Relaxed structures: Nb12Pd3In

One point defect at a time was put into Nb12Pd3In: Nb vacancy (site 1 of 5); Nb vacancy (site 4 of 5); Pd vacancy (site 1 of 2). The perfect cell has 32 atoms. Its lattice was held, and the atoms relaxed.

Nb12Pd3In (Pmmm), relaxed in r2SCAN:
{"group": "Pmmm", "cell": {"a": 5.192, "b": 5.195, "c": 10.458}, "sites": [["In", "1h", 0.5, 0.5, 0.5], ["Nb", "2i", 0.2491, 0, 0], ["Nb", "2j", 0.2413, 0, 0.5], ["Nb", "2r", 0, 0.5, 0.1199], ["Nb", "2r", 0, 0.5, 0.3658], ["Nb", "4v", 0.5, 0.2469, 0.2478], ["Pd", "1f", 0.5, 0.5, 0], ["Pd", "2q", 0, 0, 0.2461]]}

Nb12Pd3In (Pmmm), relaxed in PBEsol:
{"group": "Pmmm", "cell": {"a": 5.153, "b": 5.154, "c": 10.36}, "sites": [["In", "1h", 0.5, 0.5, 0.5], ["Nb", "2m", 0, 0.2492, 0], ["Nb", "2n", 0, 0.2409, 0.5], ["Nb", "2s", 0.5, 0, 0.1208], ["Nb", "2s", 0.5, 0, 0.3667], ["Nb", "4x", 0.2461, 0.5, 0.2473], ["Pd", "1f", 0.5, 0.5, 0], ["Pd", "2q", 0, 0, 0.2469]]}

A neutral Nb vacancy (site 1 of 5) in Nb12Pd3In (Pmmm), 32-atom cell, relaxed in r2SCAN:
{"group": "Fmm2", "cell": {"a": 10.39, "b": 20.915, "c": 10.384}, "sites": [["In", "8b", 0.25, 0.25, 0.2493], ["Nb", "4a", 0, 0, 0.3658], ["Nb", "4a", 0, 0, 0.6242], ["Nb", "4a", 0, 0, 0.883], ["Nb", "8c", 0, 0.2485, 0.6206], ["Nb", "8c", 0, 0.2488, 0.3772], ["Nb", "16e", 0.1239, 0.1231, 0.7507], ["Nb", "16e", 0.1243, 0.1233, 0.2472], ["Nb", "16e", 0.2449, 0.1829, 0.499], ["Nb", "16e", 0.2478, 0.0597, 0.0037], ["Pd", "8c", 0, 0.1213, 0.4999], ["Pd", "8c", 0, 0.1256, 0.0009], ["Pd", "8d", 0.2496, 0, 0.752]]}

A neutral Nb vacancy (site 1 of 5) in Nb12Pd3In (Pmmm), 32-atom cell, relaxed in PBEsol:
{"group": "Fmm2", "cell": {"a": 10.307, "b": 20.721, "c": 10.307}, "sites": [["In", "8b", 0.25, 0.25, 0.2504], ["Nb", "4a", 0, 0, 0.1152], ["Nb", "4a", 0, 0, 0.375], ["Nb", "4a", 0, 0, 0.6346], ["Nb", "8c", 0, 0.2486, 0.3794], ["Nb", "8c", 0, 0.2492, 0.6225], ["Nb", "16e", 0.1235, 0.123, 0.2496], ["Nb", "16e", 0.124, 0.123, 0.7524], ["Nb", "16e", 0.2458, 0.1833, 0.5006], ["Nb", "16e", 0.2486, 0.0602, 0.9972], ["Pd", "8c", 0, 0.1221, 0.5005], ["Pd", "8c", 0, 0.1257, 0.9988], ["Pd", "8d", 0.2492, 0, 0.2488]]}

A neutral Nb vacancy (site 4 of 5) in Nb12Pd3In (Pmmm), 32-atom cell, relaxed in r2SCAN:
{"group": "Fmm2", "cell": {"a": 10.384, "b": 10.39, "c": 20.915}, "sites": [["In", "8d", 0.2451, 0, 0.5019], ["Nb", "4a", 0, 0, 0.0655], ["Nb", "4a", 0, 0, 0.1899], ["Nb", "4a", 0, 0, 0.3116], ["Nb", "4a", 0, 0, 0.4365], ["Nb", "4a", 0, 0, 0.6837], ["Nb", "4a", 0, 0, 0.8086], ["Nb", "4a", 0, 0, 0.9336], ["Nb", "16e", 0.1216, 0.2474, 0.9998], ["Nb", "16e", 0.1245, 0.2481, 0.7492], ["Nb", "16e", 0.2441, 0.1273, 0.6275], ["Nb", "16e", 0.2486, 0.1259, 0.8745], ["Pd", "8c", 0, 0.2429, 0.124], ["Pd", "8c", 0, 0.2496, 0.373], ["Pd", "8d", 0.2458, 0, 0.251]]}

A neutral Nb vacancy (site 4 of 5) in Nb12Pd3In (Pmmm), 32-atom cell, relaxed in PBEsol:
{"group": "Fmm2", "cell": {"a": 10.307, "b": 10.307, "c": 20.721}, "sites": [["In", "8c", 0, 0.2444, 0.9978], ["Nb", "4a", 0, 0, 0.0632], ["Nb", "4a", 0, 0, 0.1882], ["Nb", "4a", 0, 0, 0.3105], ["Nb", "4a", 0, 0, 0.435], ["Nb", "4a", 0, 0, 0.5663], ["Nb", "4a", 0, 0, 0.6914], ["Nb", "4a", 0, 0, 0.8179], ["Nb", "16e", 0.1261, 0.2492, 0.6257], ["Nb", "16e", 0.1275, 0.245, 0.8723], ["Nb", "16e", 0.2473, 0.1215, 0.5001], ["Nb", "16e", 0.2484, 0.1245, 0.7506], ["Pd", "8c", 0, 0.2468, 0.2494], ["Pd", "8d", 0.244, 0, 0.3761], ["Pd", "8d", 0.2498, 0, 0.6264]]}

A neutral Pd vacancy (site 1 of 2) in Nb12Pd3In (Pmmm), 32-atom cell, relaxed in r2SCAN:
{"group": "Fmmm", "cell": {"a": 10.384, "b": 10.39, "c": 20.915}, "sites": [["In", "8i", 0, 0, 0.2542], ["Nb", "16l", 0.129, 0.25, 0.25], ["Nb", "16m", 0, 0.1258, 0.1259], ["Nb", "16m", 0, 0.127, 0.3821], ["Nb", "16n", 0.2441, 0, 0.1841], ["Nb", "16n", 0.2445, 0, 0.439], ["Nb", "16o", 0.1255, 0.2415, 0.5], ["Pd", "4a", 0, 0, 0], ["Pd", "16j", 0.25, 0.25, 0.1245]]}

A neutral Pd vacancy (site 1 of 2) in Nb12Pd3In (Pmmm), 32-atom cell, relaxed in PBEsol:
{"group": "Fmmm", "cell": {"a": 10.307, "b": 10.307, "c": 20.721}, "sites": [["In", "8i", 0, 0, 0.2539], ["Nb", "16k", 0.25, 0.1291, 0.25], ["Nb", "16m", 0, 0.2447, 0.1841], ["Nb", "16m", 0, 0.2455, 0.4389], ["Nb", "16n", 0.1262, 0, 0.1256], ["Nb", "16n", 0.127, 0, 0.3817], ["Nb", "16o", 0.242, 0.1255, 0.5], ["Pd", "4a", 0, 0, 0], ["Pd", "16j", 0.25, 0.25, 0.1244]]}
